Relaxed surfaces of ScPb2 (P6222)

Miller indices refer to the conventional cell with roughly a = 5.8 Å, c = 8.0 Å. A slab's termination, or an adsorbate's site, needn't be the most stable one. Unless it was free, the lattice is the bulk crystal's, which may come from another functional.

A (10-10) slab (36 Pb and 18 Sc atoms), relaxed in r2SCAN:
54
Lattice="5.8271 0 0 0 15.9917 0 0 0 30.0393" pbc="T T F"
Pb 4.067 2.519 8.303
Pb 1.76 8.142 8.303
Sc 2.914 5.331 8.443
Pb 1.815 0.023 8.554
Pb 4.012 10.638 8.554
Pb 0 5.331 9.011
Pb 0 13.326 8.995
Sc 1.176 10.674 9.898
Sc 4.651 15.978 9.898
Sc 1.382 2.818 10.097
Sc 4.445 7.844 10.097
Pb 2.914 13.326 10.407
Pb 4.486 2.672 11.436
Pb 2.914 5.331 11.436
Pb 1.342 7.989 11.436
Pb 1.506 0.017 11.64
Pb 4.321 10.644 11.64
Sc 0 13.326 12.272
Sc 0 5.331 12.451
Pb 4.418 0.03 13.231
Pb 1.409 10.632 13.231
Pb 1.41 2.685 13.432
Pb 4.417 7.976 13.432
Pb 2.914 13.326 14.268
Pb 2.914 5.331 14.574
Sc 1.478 0.064 15.003
Sc 4.392 2.602 15.036
Sc 1.436 8.06 15.036
Sc 4.349 10.597 15.003
Pb 0 13.326 15.466
Pb 0 5.331 15.771
Pb 1.503 10.681 16.607
Pb 4.324 15.972 16.607
Pb 1.505 2.636 16.809
Pb 4.322 8.025 16.809
Sc 2.914 13.326 17.588
Sc 2.914 5.331 17.767
Pb 4.419 2.648 18.4
Pb 1.408 8.013 18.4
Pb 4.255 10.668 18.603
Pb 0 13.326 18.604
Pb 1.572 15.985 18.603
Pb 0 5.331 19.633
Sc 1.532 10.813 19.943
Sc 4.295 15.839 19.943
Sc 1.737 2.679 20.142
Sc 4.09 7.983 20.142
Pb 2.914 5.331 21.044
Pb 2.914 13.326 21.028
Pb 4.728 2.642 21.485
Pb 1.099 8.019 21.485
Sc 0 13.326 21.596
Pb 1.154 0.146 21.736
Pb 4.673 10.515 21.736

A (10-10) slab (18 Pb and 9 Sc atoms), relaxed in r2SCAN with the first 9 atoms held:
27
Lattice="5.8271 0 0 0 7.9959 0 0 0 29.1591" pbc="T T F"
Sc 0 5.331 12.496
Pb 4.438 0 13.377
Pb 1.389 2.665 13.377
Pb 2.914 5.331 14.257
Sc 1.457 0 15.02
Sc 4.37 2.665 15.02
Pb 0 5.331 15.782
Pb 4.303 0 16.663
Pb 1.525 2.665 16.663
Sc 2.914 5.331 8.233
Pb 1.764 0.148 8.294
Pb 4.063 2.517 8.294
Pb 0 5.331 8.928
Sc 1.337 2.761 9.927
Sc 4.491 7.9 9.927
Pb 2.914 5.331 11.171
Pb 1.373 0.036 11.458
Pb 4.454 2.63 11.458
Sc 2.914 5.331 17.572
Pb 4.423 2.689 18.342
Pb 1.405 7.972 18.342
Pb 0 5.331 19.552
Sc 1.715 2.718 19.96
Sc 4.112 7.943 19.96
Pb 2.914 5.331 20.885
Pb 1.102 0.019 21.444
Pb 4.725 2.647 21.444

A (20-21) slab (30 Pb and 15 Sc atoms), relaxed in r2SCAN with the first 15 atoms held:
45
Lattice="5.8271 0 0 2.9136 16.7691 0 0 0 26.1292" pbc="T T F"
Pb 4.438 8.913 11.423
Pb 2.914 11.72 11.386
Sc 4.37 14.491 11.46
Sc 4.37 0.264 12.263
Pb 2.914 3.035 12.337
Pb 4.438 5.842 12.3
Pb 7.216 13.997 13.027
Pb 7.216 8.383 13.102
Sc 5.827 11.19 13.065
Pb 5.827 2.576 13.792
Pb 4.438 16.538 13.829
Sc 1.457 5.347 13.867
Sc 4.37 7.889 14.669
Pb 2.914 10.66 14.743
Pb 4.438 13.467 14.706
Pb 1.073 4.538 7.484
Pb 1.811 7.705 7.527
Pb 5.885 1.439 7.788
Pb 4.606 15.131 8
Pb 4.105 9.849 8.327
Sc 2.974 12.695 8.581
Sc 3.004 1.078 8.711
Pb 3.776 3.991 8.821
Sc 4.645 6.893 9.091
Pb 7.541 15.32 9.635
Pb 5.895 12.438 9.713
Sc 7.088 9.575 9.939
Pb 1.659 6.353 10.355
Sc 5.988 3.648 10.737
Pb 1.037 0.719 10.779
Sc 3.074 1.963 15.392
Pb 3.95 4.892 15.351
Pb 7.487 16.027 15.774
Sc 7.088 12.805 16.19
Pb 5.895 9.942 16.417
Pb 1.714 7.06 16.495
Sc 4.645 15.487 17.038
Pb 0.863 1.62 17.309
Sc 5.917 4.533 17.419
Sc 2.974 9.685 17.548
Pb 4.105 12.532 17.802
Pb 4.606 7.249 18.129
Pb 2.972 4.172 18.341
Pb 3.986 1.073 18.645
Pb 7.638 14.675 18.602

A (11-21) slab (24 Pb and 12 Sc atoms), relaxed in r2SCAN with the first 18 atoms held:
36
Lattice="9.8939 0 0 4.746 8.6813 0 0 0 24.1524" pbc="T T F"
Pb 7.798 3.601 10.187
Pb 9.434 0.751 10.315
Sc 6.042 6.516 10.251
Pb 5.644 1.3 10.707
Pb 3.848 4.329 10.707
Sc 12.066 7.155 10.707
Pb 9.054 6.392 11.1
Pb 2.592 0.514 11.227
Sc 10.77 3.453 11.164
Pb 4.366 7.433 12.925
Sc 7.758 1.667 12.989
Pb 6.002 4.582 13.052
Sc 3.888 2.306 13.445
Pb 12.106 5.132 13.445
Pb 10.31 8.16 13.445
Pb 0.876 1.543 13.837
Sc 7.338 7.285 13.901
Pb 9.054 4.346 13.965
Pb 5.097 8.482 7.463
Pb 7.56 5.605 7.59
Pb 7.082 0.568 7.795
Sc 9.373 2.764 7.788
Pb 4.037 5.64 7.75
Sc 5.671 3.201 8.107
Pb 2.574 2.277 8.4
Pb 10.803 5.372 8.529
Sc 9.06 8.228 8.553
Pb 6.059 2.559 15.623
Sc 4.388 5.458 15.599
Pb 12.721 8.294 15.752
Sc 10.425 6.019 16.046
Sc 9.033 2.563 16.364
Pb 2.164 3.519 16.357
Pb 9.068 8.624 16.402
Pb 7.41 5.515 16.562
Pb 1.321 0.376 16.69

A (11-20) slab (48 Pb and 24 Sc atoms), relaxed in r2SCAN with the first 30 atoms held:
72
Lattice="7.9959 0 0 0 20.1857 0 0 0 26.5542" pbc="T T F"
Sc 5.331 2.523 11.82
Pb 2.665 4.166 11.753
Pb 5.331 5.927 11.753
Sc 2.665 7.57 11.82
Sc 5.331 12.616 11.82
Pb 2.665 14.259 11.753
Pb 5.331 16.02 11.753
Sc 2.665 17.663 11.82
Pb 2.665 0.88 11.888
Pb 5.331 9.213 11.888
Pb 2.665 10.973 11.888
Pb 5.331 19.306 11.888
Sc 0 0 13.277
Pb 0 3.286 13.277
Pb 0 6.807 13.277
Sc 0 10.093 13.277
Pb 0 13.379 13.277
Pb 0 16.9 13.277
Pb 5.331 0.88 14.666
Sc 2.665 2.523 14.734
Sc 5.331 7.57 14.734
Pb 2.665 9.213 14.666
Pb 5.331 10.973 14.666
Sc 2.665 12.616 14.734
Sc 5.331 17.663 14.734
Pb 2.665 19.306 14.666
Pb 5.331 4.166 14.802
Pb 2.665 5.927 14.802
Pb 5.331 14.259 14.802
Pb 2.665 16.02 14.802
Pb 0.027 3.113 7.608
Pb 7.969 17.073 7.608
Sc 0 0 7.732
Pb 5.264 0.953 8.363
Pb 2.732 19.233 8.363
Pb 2.391 5.963 8.881
Pb 5.605 14.223 8.881
Pb 5.203 4.197 9.011
Pb 2.793 15.989 9.011
Sc 2.656 2.367 9.08
Pb 2.417 9.542 9.078
Pb 5.578 10.644 9.078
Sc 5.34 17.819 9.08
Sc 4.989 7.558 9.174
Sc 3.007 12.628 9.174
Pb 7.924 7.947 10.075
Pb 0.072 12.239 10.075
Pb 7.79 1.685 10.324
Sc 7.925 4.891 10.317
Sc 0.071 15.295 10.317
Pb 0.206 18.5 10.324
Sc 7.925 5.202 16.237
Pb 7.79 8.407 16.23
Pb 0.206 11.778 16.23
Sc 0.071 14.984 16.237
Pb 7.924 2.146 16.479
Pb 0.072 18.04 16.479
Sc 4.989 2.535 17.38
Sc 3.007 17.65 17.38
Pb 2.417 0.551 17.477
Pb 5.203 5.896 17.544
Sc 2.656 7.726 17.474
Sc 5.34 12.46 17.474
Pb 2.793 14.29 17.544
Pb 5.578 19.635 17.477
Pb 2.391 4.13 17.673
Pb 5.605 16.056 17.673
Pb 5.264 9.14 18.192
Pb 2.732 11.046 18.192
Sc 0 10.093 18.822
Pb 0.027 6.98 18.946
Pb 7.969 13.206 18.946

A (21-31) slab (36 Pb and 18 Sc atoms), relaxed in r2SCAN with the first 21 atoms held:
54
Lattice="9.8939 0 0 1.314 12.8091 0 0 0 26.2835" pbc="T T F"
Pb 7.718 6.557 11.161
Pb 3.928 7.178 11.427
Sc 9.054 9.378 11.412
Sc 9.474 3.695 11.721
Sc 5.604 4.416 12.031
Pb 0.876 6.52 12.103
Pb 1.336 0.833 12.282
Pb 7.28 1.655 12.635
Pb 2.592 3.755 12.577
Pb 4.286 10.885 13.016
Sc 4.308 0.897 13.268
Pb 10.39 11.506 13.282
Sc 6.042 8.023 13.577
Sc 2.172 8.745 13.886
Pb 7.338 10.849 13.958
Pb 7.798 5.162 14.138
Pb 9.054 8.084 14.432
Pb 3.848 5.984 14.49
Pb 9.434 2.405 14.871
Pb 5.644 3.025 15.137
Sc 0.876 5.226 15.123
Pb 2.454 11.143 7.721
Pb 5.874 10.726 7.832
Sc 7.558 8.036 8.358
Pb 9.244 10.541 8.367
Pb 8.579 5.078 8.573
Sc 3.824 8.461 8.561
Pb 5.348 5.869 8.726
Pb 0.797 7.658 8.692
Pb 1.163 2.31 9.291
Pb 7.529 2.335 9.467
Sc 2.589 5.062 9.672
Sc 4.294 12.289 10.003
Sc 10.571 12.737 10.122
Pb 4.325 2.249 10.283
Pb 2.066 9.998 10.637
Pb 7.441 12.246 10.565
Pb 6.016 9.431 10.656
Sc 2.735 12.324 15.413
Pb 2.558 2.46 15.549
Sc 7.164 0.339 15.829
Pb 4.346 9.347 15.921
Pb 10.25 10.634 16.457
Pb 6.223 6.555 16.721
Sc 7.321 9.572 16.707
Pb 5.665 12.183 16.764
Sc 7.881 3.711 17.187
Pb 2.511 7.068 17.283
Sc 3.916 4.467 17.418
Pb 9.393 7.457 17.489
Pb 9.569 0.878 17.699
Pb 0.932 4.057 18.057
Sc 2.613 1.352 18.233
Pb 5.583 2.061 18.191

A (10-13) slab (60 Pb and 30 Sc atoms), relaxed in r2SCAN with the first 34 atoms held:
90
Lattice="5.8271 0 0 0 34.2422 0 0 0 26.6839" pbc="T T F"
Pb 1.525 2.956 11.396
Pb 1.389 8.663 11.396
Pb 4.438 20.077 11.396
Pb 4.303 25.784 11.396
Pb 0 13.592 11.807
Pb 2.914 30.713 11.807
Sc 4.37 1.503 12.164
Sc 4.37 7.21 12.164
Sc 1.457 18.624 12.164
Sc 1.457 24.331 12.164
Pb 2.914 12.243 12.52
Pb 0 29.364 12.52
Pb 1.389 0.05 12.931
Pb 1.525 5.757 12.931
Pb 4.303 17.171 12.931
Pb 4.438 22.878 12.931
Sc 0 10.686 13.342
Sc 2.914 27.807 13.342
Pb 4.303 4.201 13.753
Pb 1.525 15.615 13.753
Pb 1.389 21.322 13.753
Pb 4.438 32.736 13.753
Pb 2.914 9.129 14.164
Pb 0 26.25 14.164
Sc 1.457 2.748 14.52
Sc 4.37 14.162 14.52
Sc 4.37 19.869 14.52
Sc 1.457 31.283 14.52
Pb 0 7.78 14.877
Pb 2.914 24.901 14.877
Pb 4.438 1.295 15.288
Pb 1.389 12.709 15.288
Pb 1.525 18.416 15.288
Pb 4.303 29.83 15.288
Pb 0.036 22.695 7.341
Pb 1.624 28.37 7.852
Pb 2.673 20.65 8.095
Pb 5.561 31.013 8.179
Pb 3.399 25.654 8.278
Pb 2.017 8.933 8.382
Pb 0.12 3.175 8.513
Pb 4.831 7.578 8.626
Sc 5.561 19.916 8.628
Pb 0.693 34.114 8.632
Pb 0.576 14.556 8.822
Sc 0.457 25.413 8.815
Sc 2.641 31.212 8.839
Sc 3.044 2.481 8.941
Pb 3.928 12.717 9.068
Pb 1.853 17.676 9.056
Pb 4.749 17.148 9.748
Sc 4.461 28.613 9.774
Sc 1.292 5.955 9.914
Sc 3.967 23.031 9.924
Sc 1.292 11.611 9.97
Pb 3.456 33.869 10.034
Pb 4.118 4.959 10.277
Pb 1.074 22.181 10.282
Pb 4.434 10.028 10.591
Pb 1.56 27.388 10.756
Sc 2.918 15.151 11.065
Sc 5.819 32.203 11.127
Sc 2.918 6.221 15.619
Sc 5.819 23.411 15.556
Pb 1.56 28.227 15.928
Pb 4.434 11.344 16.093
Pb 4.118 16.413 16.407
Pb 1.074 33.433 16.402
Pb 3.456 21.745 16.65
Sc 1.292 9.761 16.714
Sc 1.292 15.417 16.77
Sc 3.967 32.583 16.76
Pb 4.749 4.224 16.936
Sc 4.461 27.001 16.91
Pb 1.853 3.696 17.628
Pb 3.928 8.655 17.616
Sc 3.044 18.891 17.743
Sc 2.641 24.403 17.845
Pb 0.576 6.816 17.862
Sc 0.457 30.202 17.868
Sc 5.561 1.456 18.056
Pb 4.831 13.794 18.058
Pb 0.693 21.5 18.052
Pb 0.12 18.197 18.171
Pb 2.017 12.439 18.302
Pb 3.399 29.96 18.406
Pb 5.561 24.601 18.504
Pb 2.673 0.722 18.589
Pb 1.624 27.244 18.832
Pb 0.036 32.919 19.343
